Relaxed structures from a DFT study of Na on C's site in C (Fd-3m)

They can include metastable forms and reference structures, such as a clean host or a free molecule. Learned potentials proposed many of the starting structures, and made any amorphous part.

A periodic cell (C255Na, charge +1, net moment 2 μB), relaxed in r2SCAN:
256
Lattice="-7.1201 7.1201 7.1201 7.1201 -7.1201 7.1201 7.1201 7.1201 -7.1201" pbc="T T T"
C 5.556 6.897 -5.124
C 4.463 6.2 -4.422
C 3.565 7.125 -3.553
C 5.334 8.894 -3.553
C 5.346 5.303 -3.524
C 6.23 2.665 -2.666
C 4.451 4.434 -2.654
C 8.014 4.446 -2.666
C 2.671 6.232 -2.67
C 6.238 6.222 -2.653
C 4.449 8.01 -2.663
C 2.661 9.798 -2.653
C 3.562 1.78 -1.78
C 1.789 3.566 -1.786
C 5.341 3.551 -1.77
C 8.903 3.557 -1.777
C 3.563 5.34 -1.777
C 7.125 5.335 -1.77
C 1.779 7.124 -1.777
C 5.342 7.118 -1.773
C 3.557 8.903 -1.773
C 1.774 10.686 -1.77
C 2.672 0.891 -0.89
C 6.227 0.889 -0.89
C 0.906 2.678 -0.899
C 4.45 2.666 -0.886
C 8.009 2.669 -0.888
C 6.23 4.447 -0.885
C 2.674 4.454 -0.89
C 0.893 6.235 -0.89
C 4.451 6.23 -0.887
C 2.669 8.011 -0.887
C 0.886 9.79 -0.885
C 0.007 0.005 0.005
C 3.561 0.002 0.002
C 1.786 1.783 -0.003
C 5.338 1.779 0.002
C 8.891 1.777 0.006
C 0.034 3.594 -0.007
C 3.561 3.56 0
C 7.116 3.561 0.003
C 1.788 5.349 -0.001
C 5.339 5.34 0.002
C 0 7.122 0
C 3.561 7.122 0.001
C 1.779 8.9 0.002
C 5.338 8.899 0.001
C 0 10.677 0.003
C 2.672 -0.89 0.891
C 6.227 -0.89 0.889
C 0.896 0.89 0.89
C 4.449 0.89 0.89
C 8.002 0.891 0.89
Na 11.586 0.907 0.906
C -0.864 2.696 0.877
C 2.672 2.671 0.889
C 6.226 2.671 0.891
C 9.76 2.699 0.903
C 0.905 4.466 0.888
C 4.449 4.45 0.89
C 7.993 4.467 0.892
C -0.89 6.233 0.889
C 2.673 6.234 0.889
C 6.225 6.234 0.891
C 0.89 8.01 0.89
C 4.45 8.01 0.89
C -0.89 9.787 0.891
C 2.674 9.786 0.891
C 0.906 11.554 0.892
C -0.862 13.321 0.903
C 3.562 -1.78 1.78
C 1.786 -0.002 1.782
C 5.338 0.002 1.778
C 8.891 0.006 1.777
C 0.006 1.774 1.774
C 3.56 1.779 1.779
C 7.112 1.783 1.783
C 1.782 3.56 1.777
C 5.337 3.561 1.78
C 8.863 3.596 1.787
C 0 5.343 1.777
C 3.559 5.34 1.778
C 7.11 5.35 1.781
C 1.779 7.12 1.778
C 5.338 7.122 1.779
C 0 8.898 1.78
C 3.561 8.899 1.778
C -1.778 10.673 1.783
C 1.789 10.671 1.781
C 0.035 12.423 1.787
C 10.456 1.997 1.997
C 6.23 -2.666 2.665
C 0.906 -0.899 2.678
C 4.45 -0.886 2.666
C 8.009 -0.888 2.669
C -0.864 0.877 2.696
C 2.672 0.889 2.67
C 6.226 0.891 2.67
C 9.76 0.903 2.699
C -2.684 2.696 2.696
C 0.89 2.668 2.668
C 4.448 2.667 2.667
C 7.991 2.679 2.679
C 2.669 4.447 2.666
C -0.892 4.45 2.668
C 6.224 4.454 2.671
C -2.672 6.233 2.67
C 0.886 6.23 2.666
C 4.448 6.23 2.667
C -0.894 8.009 2.667
C 2.669 8.009 2.667
C -2.669 9.787 2.67
C 0.893 9.785 2.671
C -0.882 11.552 2.679
C 1.789 -1.786 3.566
C 5.341 -1.77 3.55
C 8.903 -1.777 3.557
C 0.034 -0.007 3.594
C 3.561 0 3.56
C 7.116 0.004 3.561
C 1.782 1.777 3.56
C 5.337 1.78 3.561
C 8.863 1.787 3.596
C -3.568 3.594 3.594
C -0.004 3.557 3.556
C 3.558 3.552 3.552
C 7.109 3.566 3.566
C -1.784 5.343 3.56
C 1.774 5.335 3.551
C 5.336 5.34 3.557
C -3.56 7.122 3.56
C -0.009 7.119 3.552
C 3.558 7.118 3.553
C -1.78 8.898 3.561
C 1.78 8.897 3.557
C -3.557 10.677 3.561
C 0.005 10.67 3.566
C 4.451 -2.654 4.433
C 8.014 -2.666 4.446
C 6.23 -0.885 4.446
C 2.669 2.666 4.447
C 0.885 4.446 4.446
C 4.448 4.437 4.436
C -0.895 6.23 4.447
C 2.662 6.223 4.435
C 6.228 6.232 4.449
C 0.876 8.009 4.436
C 4.45 8.011 4.443
C -4.446 9.79 4.446
C 2.671 9.789 4.449
C 2.674 -0.89 4.454
C 0.905 0.888 4.465
C 4.449 0.89 4.45
C 7.993 0.892 4.466
C -0.892 2.668 4.45
C 6.224 2.671 4.454
C -2.673 4.466 4.465
C 8.005 4.454 4.454
C -4.451 6.235 4.454
C -2.67 8.01 4.45
C 5.346 -3.524 5.303
C 3.563 -1.777 5.339
C 7.125 -1.77 5.334
C 1.788 -0.001 5.349
C 5.339 0.002 5.34
C 0 1.777 5.343
C 3.559 1.778 5.34
C 7.11 1.781 5.35
C -1.784 3.561 5.343
C 1.774 3.551 5.335
C 5.336 3.557 5.34
C -3.562 5.349 5.349
C -0.01 5.335 5.335
C 3.551 5.308 5.308
C 7.116 5.344 5.343
C -5.338 7.124 5.339
C -1.782 7.12 5.34
C 1.747 7.112 5.308
C 5.336 7.126 5.332
C -0.003 8.897 5.34
C 3.565 8.897 5.332
C 4.463 -4.421 6.2
C 2.671 -2.669 6.232
C 6.238 -2.653 6.221
C 0.893 -0.89 6.235
C 4.451 -0.887 6.23
C -0.89 0.889 6.233
C 2.673 0.889 6.234
C 6.225 0.891 6.234
C -2.672 2.671 6.233
C 0.886 2.666 6.23
C 4.448 2.668 6.23
C -0.895 4.447 6.23
C 2.662 4.435 6.223
C 6.228 4.449 6.232
C -4.451 4.454 6.235
C -6.23 6.232 6.232
C -2.671 6.234 6.234
C 0.874 6.223 6.223
C 4.44 6.208 6.208
C 2.647 8.001 6.208
C 5.556 -5.123 6.897
C 3.354 6.915 6.914
C 3.565 -3.552 7.125
C 1.779 -1.777 7.123
C 5.342 -1.773 7.118
C 0 0 7.122
C 3.561 0.001 7.122
C 1.779 1.778 7.12
C 5.338 1.779 7.122
C -3.56 3.56 7.122
C -0.009 3.552 7.119
C 3.558 3.554 7.118
C -5.337 5.34 7.123
C -1.782 5.34 7.12
C 1.747 5.308 7.112
C 5.336 5.332 7.126
C -0.007 7.118 7.118
C 4.449 -2.663 8.01
C 2.669 -0.887 8.011
C 0.89 0.89 8.01
C 4.45 0.89 8.01
C -0.894 2.667 8.009
C 2.669 2.668 8.009
C 0.876 4.437 8.009
C 4.45 4.443 8.011
C -2.67 4.45 8.01
C 2.647 6.208 8.001
C 5.334 -3.553 8.894
C 3.557 -1.773 8.902
C 1.779 0.002 8.9
C 5.338 0.001 8.899
C 0 1.78 8.898
C 3.561 1.779 8.898
C -1.78 3.561 8.898
C 1.78 3.557 8.897
C -0.003 5.34 8.897
C 3.565 5.332 8.897
C 2.661 -2.653 9.798
C 0.886 -0.885 9.79
C -0.89 0.891 9.787
C 2.674 0.891 9.786
C -2.669 2.671 9.787
C 0.893 2.671 9.785
C -4.446 4.447 9.79
C 2.671 4.449 9.789
C 1.774 -1.77 10.686
C 0 0.004 10.677
C -1.778 1.783 10.673
C 1.789 1.781 10.671
C -3.557 3.561 10.677
C 0.005 3.566 10.67
C 0.906 0.892 11.553
C -0.882 2.679 11.552
C 0.035 1.787 12.423
C -0.862 0.903 13.32

A periodic cell (C255Na, charge +1, net moment 2 μB), relaxed in HSE06:
256
Lattice="-7.0907 7.0907 7.0907 7.0907 -7.0907 7.0907 7.0907 7.0907 -7.0907" pbc="T T T"
C 5.535 6.865 -5.099
C 4.441 6.173 -4.401
C 5.323 5.281 -3.509
C 3.549 7.095 -3.537
C 5.311 8.858 -3.538
C 6.203 2.654 -2.655
C 7.98 4.428 -2.655
C 2.659 6.206 -2.658
C 4.43 7.977 -2.652
C 4.432 4.415 -2.642
C 6.211 6.196 -2.642
C 2.649 9.757 -2.642
C 3.546 1.772 -1.772
C 5.318 3.536 -1.763
C 8.865 3.543 -1.769
C 1.781 3.551 -1.778
C 3.547 5.317 -1.769
C 7.095 5.313 -1.763
C 1.771 7.094 -1.769
C 5.319 7.088 -1.766
C 3.542 8.866 -1.766
C 1.766 10.641 -1.763
C 2.66 0.887 -0.886
C 6.201 0.885 -0.886
C 0.901 2.667 -0.894
C 4.431 2.655 -0.882
C 7.974 2.658 -0.885
C 2.662 4.435 -0.886
C 6.203 4.428 -0.881
C 0.888 6.209 -0.886
C 4.431 6.204 -0.883
C 2.657 7.978 -0.883
C 6.203 7.976 -0.883
C 0.882 9.75 -0.881
C 4.43 9.75 -0.883
C 0.006 0.005 0.005
C 3.545 0.002 0.002
C 1.778 1.775 -0.002
C 5.315 1.771 0.002
C 8.853 1.77 0.006
C 3.546 3.546 0.001
C 7.086 3.546 0.004
C 0.033 3.579 -0.007
C 1.78 5.327 0
C 5.316 5.318 0.002
C -0.001 7.092 0.001
C 3.546 7.092 0.002
C 1.771 8.863 0.002
C 5.315 8.862 0.001
C 0 10.632 0.004
C 2.66 -0.887 0.888
C 6.201 -0.886 0.886
C 0.892 0.886 0.886
C 4.43 0.887 0.887
C 7.969 0.887 0.887
Na 11.54 0.905 0.906
C -0.86 2.687 0.876
C 2.66 2.659 0.886
C 6.2 2.659 0.888
C 9.717 2.689 0.897
C 0.901 4.447 0.885
C 4.43 4.432 0.887
C 7.959 4.448 0.888
C -0.887 6.207 0.886
C 2.662 6.208 0.886
C 6.199 6.209 0.888
C 0.885 7.977 0.887
C 4.431 7.977 0.887
C -0.887 9.747 0.888
C 2.662 9.746 0.888
C 0.902 11.505 0.888
C -0.857 13.263 0.898
C 3.546 -1.773 1.773
C 1.778 -0.002 1.775
C 5.315 0.002 1.771
C 8.854 0.005 1.77
C 0.005 1.767 1.768
C 3.545 1.771 1.772
C 7.082 1.775 1.776
C 1.774 3.546 1.77
C 5.315 3.546 1.773
C 8.825 3.581 1.779
C -0.001 5.321 1.77
C 3.544 5.318 1.771
C 7.08 5.328 1.774
C 1.771 7.091 1.771
C 5.315 7.093 1.772
C -0.001 8.861 1.773
C 3.546 8.862 1.772
C -1.771 10.629 1.776
C 1.781 10.626 1.774
C 0.034 12.372 1.779
C 10.409 1.991 1.992
C 6.203 -2.655 2.655
C 0.901 -0.895 2.667
C 4.431 -0.882 2.655
C 7.974 -0.885 2.659
C -0.86 0.875 2.687
C 2.66 0.886 2.66
C 6.2 0.887 2.66
C 9.717 0.897 2.69
C -2.671 2.687 2.687
C 0.886 2.657 2.658
C 4.43 2.656 2.656
C 7.958 2.667 2.668
C -0.889 4.432 2.658
C 2.658 4.429 2.655
C 6.198 4.435 2.66
C -2.661 6.207 2.66
C 0.882 6.204 2.655
C 4.429 6.204 2.657
C -0.891 7.976 2.656
C 2.658 7.976 2.657
C -2.659 9.747 2.66
C 0.889 9.745 2.66
C -0.879 11.505 2.668
C 5.318 -1.763 3.536
C 8.865 -1.77 3.543
C 3.546 0 3.546
C 7.086 0.003 3.547
C 1.774 1.77 3.546
C 5.315 1.773 3.546
C -0.005 3.542 3.543
C 3.543 3.537 3.538
C -1.777 5.321 3.546
C 1.766 5.313 3.537
C 5.314 5.318 3.543
C -3.546 7.092 3.546
C -0.009 7.09 3.538
C 3.542 7.089 3.54
C -1.774 8.861 3.546
C 1.771 8.86 3.543
C -3.543 10.632 3.547
C 1.781 -1.778 3.551
C 0.033 -0.007 3.58
C 8.825 1.779 3.581
C -3.554 3.579 3.58
C 7.079 3.551 3.551
C 0.004 10.626 3.551
C 7.98 -2.655 4.428
C 4.432 -2.642 4.415
C 2.662 -0.886 4.436
C 6.203 -0.882 4.429
C 0.901 0.885 4.448
C 4.43 0.886 4.432
C 7.959 0.888 4.449
C -0.889 2.657 4.433
C 2.658 2.655 4.429
C 6.198 2.659 4.436
C -2.662 4.447 4.448
C 0.881 4.428 4.428
C 4.43 4.418 4.418
C 7.972 4.436 4.436
C -4.433 6.209 4.436
C -0.892 6.204 4.429
C 2.651 6.198 4.417
C 6.202 6.206 4.431
C -2.66 7.977 4.432
C 0.871 7.976 4.418
C 4.431 7.977 4.425
C -4.428 9.75 4.429
C 2.659 9.749 4.431
C 5.323 -3.51 5.282
C 3.547 -1.77 5.318
C 7.095 -1.763 5.313
C 1.78 -0.001 5.327
C 5.316 0.002 5.318
C -0.001 1.77 5.321
C 3.544 1.771 5.318
C 7.08 1.774 5.328
C -1.777 3.546 5.321
C 1.766 3.537 5.313
C 5.314 3.543 5.318
C -3.548 5.327 5.327
C -0.01 5.313 5.313
C 3.537 5.286 5.287
C 7.087 5.321 5.321
C -5.316 7.094 5.318
C -1.776 7.091 5.318
C 1.74 7.084 5.287
C 5.314 7.096 5.31
C -0.004 8.86 5.318
C 3.549 8.86 5.31
C 4.441 -4.402 6.173
C 2.659 -2.658 6.206
C 6.211 -2.643 6.196
C 0.888 -0.886 6.209
C 4.431 -0.884 6.205
C 2.662 0.886 6.209
C 6.199 0.887 6.209
C 0.882 2.655 6.205
C 4.429 2.656 6.205
C -4.433 4.435 6.209
C -0.892 4.429 6.205
C 2.651 4.417 6.198
C 6.202 4.43 6.206
C -6.205 6.206 6.206
C -2.661 6.208 6.209
C 0.87 6.198 6.198
C 4.423 6.181 6.181
C 2.634 7.97 6.181
C 5.535 -5.1 6.865
C 3.339 6.885 6.886
C 3.549 -3.538 7.096
C 1.771 -1.769 7.094
C 5.319 -1.766 7.089
C -0.001 0 7.093
C 3.546 0.001 7.093
C 1.771 1.771 7.091
C 5.315 1.771 7.093
C -3.546 3.546 7.093
C -0.009 3.537 7.09
C 3.542 3.539 7.089
C -5.316 5.317 7.094
C -1.776 5.318 7.091
C 1.74 5.286 7.084
C 5.314 5.309 7.096
C -0.007 7.089 7.089
C 4.43 -2.652 7.977
C 2.657 -0.884 7.978
C 0.885 0.886 7.977
C 4.431 0.886 7.978
C -0.891 2.656 7.977
C 2.658 2.656 7.977
C -2.66 4.432 7.977
C 0.871 4.418 7.977
C 4.431 4.424 7.978
C 2.634 6.181 7.97
C 5.311 -3.539 8.858
C 3.542 -1.766 8.866
C 1.771 0.002 8.864
C 5.316 0.001 8.863
C -0.001 1.773 8.862
C 3.546 1.771 8.862
C -1.774 3.546 8.862
C 1.771 3.543 8.861
C -0.004 5.318 8.861
C 3.549 5.309 8.861
C 0.882 -0.882 9.75
C -0.887 0.887 9.747
C 2.662 0.887 9.746
C -2.659 2.659 9.747
C 0.889 2.659 9.745
C 2.659 4.43 9.749
C 2.649 -2.643 9.758
C -4.428 4.428 9.75
C 1.766 -1.763 10.642
C 0 0.003 10.633
C -1.771 1.775 10.629
C 1.781 1.774 10.627
C -3.543 3.546 10.633
C 0.004 3.551 10.626
C 0.902 0.888 11.506
C -0.879 2.667 11.505
C 0.034 1.779 12.372
C -0.857 0.897 13.264

A periodic cell (C255Na, charge +1), relaxed in HSE06:
256
Lattice="-7.0907 7.0907 7.0907 7.0907 -7.0907 7.0907 7.0907 7.0907 -7.0907" pbc="T T T"
C 5.536 6.878 -5.1
C 4.441 6.179 -4.403
C 5.324 5.285 -3.51
C 3.549 7.095 -3.536
C 5.314 8.859 -3.536
C 6.204 2.655 -2.656
C 7.98 4.428 -2.655
C 2.659 6.206 -2.657
C 4.431 7.977 -2.651
C 4.432 4.417 -2.643
C 6.212 6.197 -2.642
C 2.65 9.757 -2.642
C 3.547 1.773 -1.773
C 5.318 3.537 -1.764
C 8.866 3.542 -1.769
C 1.782 3.551 -1.778
C 3.548 5.318 -1.769
C 7.096 5.313 -1.763
C 1.771 7.094 -1.769
C 5.32 7.089 -1.765
C 3.542 8.866 -1.765
C 1.766 10.641 -1.763
C 2.661 0.887 -0.887
C 6.201 0.885 -0.887
C 0.903 2.666 -0.894
C 4.432 2.655 -0.882
C 7.975 2.658 -0.885
C 2.663 4.435 -0.886
C 6.204 4.428 -0.881
C 0.889 6.209 -0.886
C 4.432 6.204 -0.883
C 2.658 7.978 -0.883
C 0.882 9.75 -0.881
C 0.008 0.005 0.004
C 3.546 0.002 0.002
C 1.779 1.775 -0.002
C 5.316 1.771 0.002
C 8.854 1.768 0.004
C 3.547 3.546 0
C 7.087 3.546 0.003
C 0.034 3.578 -0.007
C 1.781 5.327 -0.001
C 5.317 5.318 0.002
C -0.001 7.092 0.001
C 3.546 7.092 0.002
C 1.772 8.863 0.002
C 5.316 8.862 0.002
C 0 10.634 0.004
C 2.661 -0.887 0.888
C 6.201 -0.887 0.886
C 0.893 0.886 0.887
C 4.431 0.886 0.887
C 7.969 0.886 0.887
Na 11.52 0.887 0.888
C -0.859 2.685 0.877
C 2.661 2.659 0.886
C 6.201 2.659 0.888
C 9.72 2.685 0.897
C 0.901 4.447 0.885
C 4.431 4.432 0.887
C 7.961 4.447 0.888
C -0.887 6.206 0.886
C 2.662 6.208 0.886
C 6.2 6.208 0.887
C 0.885 7.977 0.887
C 4.431 7.977 0.887
C -0.887 9.748 0.888
C 2.662 9.746 0.887
C 0.901 11.507 0.888
C -0.858 13.269 0.896
C 3.547 -1.773 1.773
C 1.779 -0.002 1.775
C 5.316 0.002 1.772
C 8.854 0.005 1.769
C 0.008 1.768 1.769
C 3.546 1.771 1.772
C 7.083 1.775 1.775
C 1.775 3.546 1.77
C 5.315 3.546 1.773
C 8.828 3.578 1.78
C 0 5.32 1.77
C 3.545 5.318 1.771
C 7.081 5.327 1.774
C 1.772 7.091 1.771
C 5.316 7.092 1.772
C -0.001 8.862 1.773
C 3.546 8.862 1.772
C -1.771 10.631 1.775
C 1.781 10.628 1.774
C 0.034 12.376 1.78
C 10.417 1.986 1.992
C 6.204 -2.656 2.655
C 9.751 -2.659 2.658
C 0.903 -0.894 2.668
C 4.432 -0.883 2.656
C 7.975 -0.885 2.658
C -0.857 0.876 2.69
C 2.661 0.885 2.66
C 6.201 0.887 2.66
C 9.719 0.897 2.69
C -2.67 2.685 2.688
C 0.887 2.658 2.658
C 4.43 2.655 2.656
C 7.96 2.666 2.668
C -0.888 4.432 2.658
C 2.658 4.428 2.655
C 6.199 4.435 2.659
C -2.661 6.206 2.659
C 0.882 6.204 2.655
C 4.43 6.204 2.656
C -0.891 7.976 2.655
C 2.658 7.976 2.656
C -2.659 9.748 2.659
C 0.889 9.746 2.659
C -0.879 11.507 2.667
C 5.318 -1.764 3.537
C 8.866 -1.769 3.543
C 3.547 0 3.546
C 7.086 0.003 3.547
C 1.776 1.77 3.547
C 5.315 1.773 3.546
C -0.003 3.542 3.543
C 3.544 3.537 3.537
C -1.777 5.32 3.546
C 1.766 5.313 3.536
C 5.314 5.318 3.542
C -3.546 7.092 3.546
C -0.01 7.09 3.536
C 3.542 7.089 3.539
C -1.774 8.862 3.546
C 1.771 8.861 3.542
C -3.543 10.634 3.546
C 1.782 -1.778 3.551
C 0.035 -0.006 3.582
C 8.827 1.779 3.582
C -3.553 3.578 3.58
C 7.08 3.551 3.551
C 0.005 10.627 3.551
C 7.98 -2.655 4.428
C 4.432 -2.644 4.416
C 2.663 -0.887 4.436
C 6.204 -0.882 4.429
C 0.903 0.885 4.449
C 4.431 0.886 4.432
C 7.96 0.888 4.449
C -0.888 2.658 4.434
C 2.659 2.655 4.429
C 6.199 2.659 4.436
C -2.661 4.447 4.448
C 0.882 4.428 4.428
C 4.43 4.417 4.416
C 7.973 4.435 4.436
C -4.432 6.209 4.435
C -0.892 6.204 4.428
C 2.65 6.197 4.415
C 6.203 6.206 4.43
C -2.66 7.977 4.432
C 0.869 7.976 4.415
C 4.431 7.977 4.424
C 2.659 9.748 4.43
C -4.428 9.75 4.428
C 5.324 -3.513 5.284
C 3.548 -1.77 5.318
C 7.095 -1.764 5.313
C 1.782 -0.001 5.328
C 5.317 0.002 5.318
C 0 1.77 5.322
C 3.545 1.771 5.319
C 7.08 1.774 5.328
C -1.776 3.546 5.322
C 1.767 3.537 5.313
C 5.314 3.543 5.318
C -3.547 5.327 5.327
C -0.01 5.313 5.313
C 3.538 5.285 5.284
C 7.087 5.321 5.321
C -5.315 7.094 5.317
C -1.775 7.091 5.318
C 1.736 7.085 5.282
C 5.314 7.095 5.31
C -0.004 8.861 5.317
C 3.548 8.859 5.309
C 4.441 -4.406 6.176
C 2.66 -2.659 6.206
C 6.212 -2.644 6.197
C 0.89 -0.887 6.21
C 4.432 -0.884 6.205
C -0.886 0.885 6.208
C 2.663 0.886 6.209
C 6.2 0.887 6.209
C -2.661 2.659 6.208
C 0.883 2.655 6.205
C 4.43 2.657 6.205
C -4.432 4.435 6.209
C -0.891 4.428 6.205
C 2.651 4.417 6.197
C 6.202 4.432 6.206
C -6.203 6.206 6.206
C -2.66 6.208 6.208
C 0.869 6.197 6.196
C 4.421 6.178 6.176
C 2.628 7.967 6.174
C 5.535 -5.106 6.873
C 3.326 6.878 6.872
C 3.55 -3.54 7.096
C 1.772 -1.77 7.094
C 5.32 -1.767 7.089
C 0 0 7.093
C 3.547 0.001 7.093
C 1.772 1.771 7.091
C 5.316 1.772 7.093
C -3.546 3.546 7.093
C -0.009 3.537 7.09
C 3.543 3.54 7.089
C -5.315 5.318 7.094
C -1.775 5.318 7.091
C 1.737 5.285 7.084
C 5.312 5.313 7.096
C -0.008 7.089 7.089
C 4.431 -2.653 7.977
C 2.658 -0.884 7.978
C 0.886 0.886 7.977
C 4.431 0.886 7.977
C -0.891 2.655 7.977
C 2.658 2.657 7.976
C -2.66 4.432 7.977
C 0.87 4.417 7.976
C 4.431 4.426 7.977
C 2.63 6.178 7.967
C 5.312 -3.54 8.859
C 3.543 -1.767 8.866
C 1.772 0.002 8.863
C 5.316 0.001 8.862
C 0 1.773 8.862
C 3.547 1.772 8.862
C -1.773 3.546 8.862
C 1.772 3.543 8.86
C -0.004 5.318 8.861
C 3.55 5.312 8.859
C 0.883 -0.882 9.75
C -0.886 0.887 9.747
C 2.663 0.887 9.746
C -2.659 2.659 9.747
C 0.89 2.659 9.745
C 2.651 -2.644 9.758
C -4.428 4.428 9.75
C 1.767 -1.764 10.642
C 0 0.003 10.633
C -1.771 1.775 10.629
C 1.782 1.774 10.627
C -3.543 3.546 10.633
C 0.005 3.551 10.627
C 0.902 0.887 11.506
C -0.879 2.666 11.506
C 0.035 1.779 12.373
C -0.857 0.896 13.265
